Computed properties of TaWRu3 (Cmcm)

TaWRu3 was modelled from Ta2Ru3 (I4/mmm; itself a constructed crystal) by replacing 50% of the Ta by Nb in an ordered pattern, then replacing Nb by W.

How was it computed?
We optimised the atoms and lattice with plane-wave r2SCAN in our DFT code, keeping the symmetry. For comparison we relaxed it with the hybrid HSE06 (our DFT code) and PBEsol (our DFT code).

Computing times, on virtual CPUs of a shared AMD EPYC server
Method | k-points | One run
r2SCAN (our DFT code) | 7×7×7 | 66 s on 1 CPU
r2SCAN (VASP) | 7×7×7 | not given
PBEsol (our DFT code) | 7×7×7 | 45 s on 1 CPU
MS-PBEl (VASP) | 7×7×7 | not given
r2SCAN+SOC (our DFT code) | 7×7×7 | 4.6 min on 8 CPUs
HSE06 (our DFT code) | 7×7×7 | 56 s on 8 CPUs
One run is the wall time to compute the 10-atom cell from scratch, at fixed geometry with those k-points, plus any analysis of its bands, orbitals and charges, which differs between methods.

HSE06 tends to make a metal's bands too wide and its moments too large, so a GGA is often nearer to measurement. The density of states is a broadened average over interpolated bands, and can be 20% or more from the value at the Fermi level itself.

Where are the atoms?
The crystal is orthorhombic (Cmcm). Its primitive cell in POSCAR format:
TaWRu3
1.0
-3.1802 3.1802 0
-3.183 -3.183 0
1.5915 1.5915 7.5439
Ru W Ta
6 2 2
Direct
0 0.0011 0.0021
0.5 0.4989 0.9979
0 0.1928 0.3855
0.5 0.6869 0.3738
0.5 0.3072 0.6145
0 0.8131 0.6262
0 0.3874 0.7749
0.5 0.1126 0.2251
0.5 0.8948 0.7897
0 0.6052 0.2103

What does the calculation predict?
Property | Method and value
Formation energy (eV/atom) | r2SCAN gives −0.049, HSE06 gives −0.162, PBEsol gives 0.011
Volume per atom (Å³) | r2SCAN gives 15.27, HSE06 gives 15.14, PBEsol gives 15.03
Density of states at E_F (states/eV per atom) | r2SCAN gives 0.64, HSE06 gives 0.35, PBEsol gives 0.73
Highest phonon at Γ (cm⁻¹) | r2SCAN gives 255, HSE06 gives 274, PBEsol gives 249

It has no band gap in r2SCAN, and the states at the Fermi level are mainly Ru d. It has none in HSE06 either.

What is known of its stability?
At 0 K, r2SCAN finds it unstable, with imaginary vibration at the zone centre (down to 63i cm⁻¹), though HSE06 finds no imaginary vibration at the zone centre.